Relaxed structures: HgSb2

In HgSb2, a fraction x of the Sb atoms was replaced by Bi. Every composition used one cell of 12 atoms with 8 of these sites, and the atoms and the lattice relaxed.

HgSb2 (P-3m1), relaxed in PBEsol (our DFT code):
{"group": "P-3m1", "cell": {"a": 4.188, "c": 5.445}, "sites": [["Hg", "1a", 0, 0, 0], ["Sb", "2d", "1/3", "2/3", 0.6562]]}

HgSb2 (P-3m1), relaxed in r2SCAN+rVV10 (our DFT code):
{"group": "P-3m1", "cell": {"a": 4.231, "c": 5.534}, "sites": [["Hg", "1a", 0, 0, 0], ["Sb", "2d", "1/3", "2/3", 0.6484]]}

HgSb2 (P-3m1), relaxed in mBEEF (VASP):
{"group": "P-3m1", "cell": {"a": 4.21, "c": 5.51}, "sites": [["Hg", "1a", 0, 0, 0], ["Sb", "2d", "1/3", "2/3", 0.6503]]}

HgSb2 (P-3m1), relaxed in HSE06 (our DFT code):
{"group": "P-3m1", "cell": {"a": 4.228, "c": 5.774}, "sites": [["Hg", "1a", 0, 0, 0], ["Sb", "2d", "1/3", "2/3", 0.3607]]}

HgSb2 (P-3m1), relaxed in HSEsol (our DFT code):
{"group": "P-3m1", "cell": {"a": 4.171, "c": 5.5}, "sites": [["Hg", "1a", 0, 0, 0], ["Sb", "2d", "1/3", "2/3", 0.6506]]}

HgSb2 (P-3m1), relaxed in AM05 (SIESTA):
{"group": "P-3m1", "cell": {"a": 4.223, "c": 5.368}, "sites": [["Hg", "1a", 0, 0, 0], ["Sb", "2d", "1/3", "2/3", 0.3379]]}

Hg4BiSb7 (P3m1), relaxed in PBEsol (our DFT code):
{"group": "P3m1", "cell": {"a": 8.432, "c": 5.45}, "sites": [["Bi", "1a", 0, 0, 0.3396], ["Hg", "1c", "2/3", "1/3", 0.0039], ["Hg", "3d", 0.1716, 0.3432, 0.9953], ["Sb", "1b", "1/3", "2/3", 0.6472], ["Sb", "3d", 0.3381, 0.169, 0.6625], ["Sb", "3d", 0.5023, 0.0046, 0.3453]]}

Hg4BiSb7 (P3m1), relaxed in mBEEF (VASP):
{"group": "P3m1", "cell": {"a": 8.492, "c": 5.538}, "sites": [["Bi", "1a", 0, 0, 0.351], ["Hg", "1c", "2/3", "1/3", 0.0057], ["Hg", "3d", 0.1711, 0.3422, 0.9941], ["Sb", "1b", "1/3", "2/3", 0.6419], ["Sb", "3d", 0.3401, 0.17, 0.654], ["Sb", "3d", 0.5021, 0.0042, 0.3524]]}

HgBiSb (P3m1), relaxed in r2SCAN (our DFT code):
{"group": "P3m1", "cell": {"a": 4.413, "c": 5.66}, "sites": [["Bi", "1b", "1/3", "2/3", 0.6393], ["Hg", "1c", "2/3", "1/3", 0.0099], ["Sb", "1a", 0, 0, 0.3508]]}

HgBiSb (P3m1), relaxed in PBEsol (our DFT code):
{"group": "P3m1", "cell": {"a": 4.33, "c": 5.374}, "sites": [["Bi", "1c", "2/3", "1/3", 0.343], ["Hg", "1a", 0, 0, 0.9881], ["Sb", "1b", "1/3", "2/3", 0.669]]}

HgBiSb (P3m1), relaxed in r2SCAN+rVV10 (our DFT code):
{"group": "P3m1", "cell": {"a": 4.365, "c": 5.519}, "sites": [["Bi", "1c", "2/3", "1/3", 0.353], ["Hg", "1a", 0, 0, 0.99], ["Sb", "1b", "1/3", "2/3", 0.6569]]}

HgBiSb (P3m1), relaxed in mBEEF (VASP):
{"group": "P3m1", "cell": {"a": 4.342, "c": 5.556}, "sites": [["Bi", "1c", "2/3", "1/3", 0.3556], ["Hg", "1a", 0, 0, 0.9863], ["Sb", "1b", "1/3", "2/3", 0.658]]}

HgBiSb (P3m1), relaxed in HSE06 (our DFT code):
{"group": "P3m1", "cell": {"a": 4.389, "c": 5.762}, "sites": [["Bi", "1c", "2/3", "1/3", 0.3651], ["Hg", "1a", 0, 0, 0.9895], ["Sb", "1b", "1/3", "2/3", 0.6454]]}

HgBiSb (P3m1), relaxed in HSEsol (our DFT code):
{"group": "P3m1", "cell": {"a": 4.316, "c": 5.479}, "sites": [["Bi", "1c", "2/3", "1/3", 0.3521], ["Hg", "1a", 0, 0, 0.9887], ["Sb", "1b", "1/3", "2/3", 0.6592]]}

HgBiSb (P3m1), relaxed in AM05 (SIESTA):
{"group": "P3m1", "cell": {"a": 4.371, "c": 5.285}, "sites": [["Bi", "1b", "1/3", "2/3", 0.6637], ["Hg", "1c", "2/3", "1/3", 0.013], ["Sb", "1a", 0, 0, 0.3232]]}

Hg4Bi7Sb (P3m1), relaxed in PBEsol (our DFT code):
{"group": "P3m1", "cell": {"a": 8.825, "c": 5.373}, "sites": [["Bi", "1b", "1/3", "2/3", 0.3155], ["Bi", "3d", 0.1715, 0.343, 0.6719], ["Bi", "3d", 0.3332, 0.1666, 0.3419], ["Hg", "1a", 0, 0, 0.9949], ["Hg", "3d", 0.508, 0.0159, 0.9969], ["Sb", "1c", "2/3", "1/3", 0.6575]]}

Hg4Bi7Sb (P3m1), relaxed in mBEEF (VASP):
{"group": "P3m1", "cell": {"a": 8.866, "c": 5.617}, "sites": [["Bi", "1c", "2/3", "1/3", 0.3394], ["Bi", "3d", 0.1634, 0.3267, 0.355], ["Bi", "3d", 0.5027, 0.0054, 0.6531], ["Hg", "1b", "1/3", "2/3", 0.0065], ["Hg", "3d", 0.3222, 0.1611, 0.9926], ["Sb", "1a", 0, 0, 0.6522]]}

HgBi2 (P-3m1), relaxed in PBEsol (our DFT code):
{"group": "P-3m1", "cell": {"a": 4.437, "c": 5.374}, "sites": [["Bi", "2d", "1/3", "2/3", 0.3316], ["Hg", "1a", 0, 0, 0]]}

HgBi2 (P-3m1), relaxed in r2SCAN+rVV10 (our DFT code):
{"group": "P-3m1", "cell": {"a": 4.482, "c": 5.516}, "sites": [["Bi", "2d", "1/3", "2/3", 0.6552], ["Hg", "1a", 0, 0, 0]]}

HgBi2 (P-3m1), relaxed in mBEEF (VASP):
{"group": "P-3m1", "cell": {"a": 4.469, "c": 5.619}, "sites": [["Bi", "2d", "1/3", "2/3", 0.349], ["Hg", "1a", 0, 0, 0]]}

HgBi2 (P-3m1), relaxed in HSE06 (our DFT code):
{"group": "P-3m1", "cell": {"a": 4.51, "c": 5.857}, "sites": [["Bi", "2d", "1/3", "2/3", 0.6391], ["Hg", "1a", 0, 0, 0]]}

HgBi2 (P-3m1), relaxed in HSEsol (our DFT code):
{"group": "P-3m1", "cell": {"a": 4.424, "c": 5.475}, "sites": [["Bi", "2d", "1/3", "2/3", 0.342], ["Hg", "1a", 0, 0, 0]]}

HgBi2 (P-3m1), relaxed in AM05 (SIESTA):
{"group": "P-3m1", "cell": {"a": 4.484, "c": 5.275}, "sites": [["Bi", "2d", "1/3", "2/3", 0.3245], ["Hg", "1a", 0, 0, 0]]}
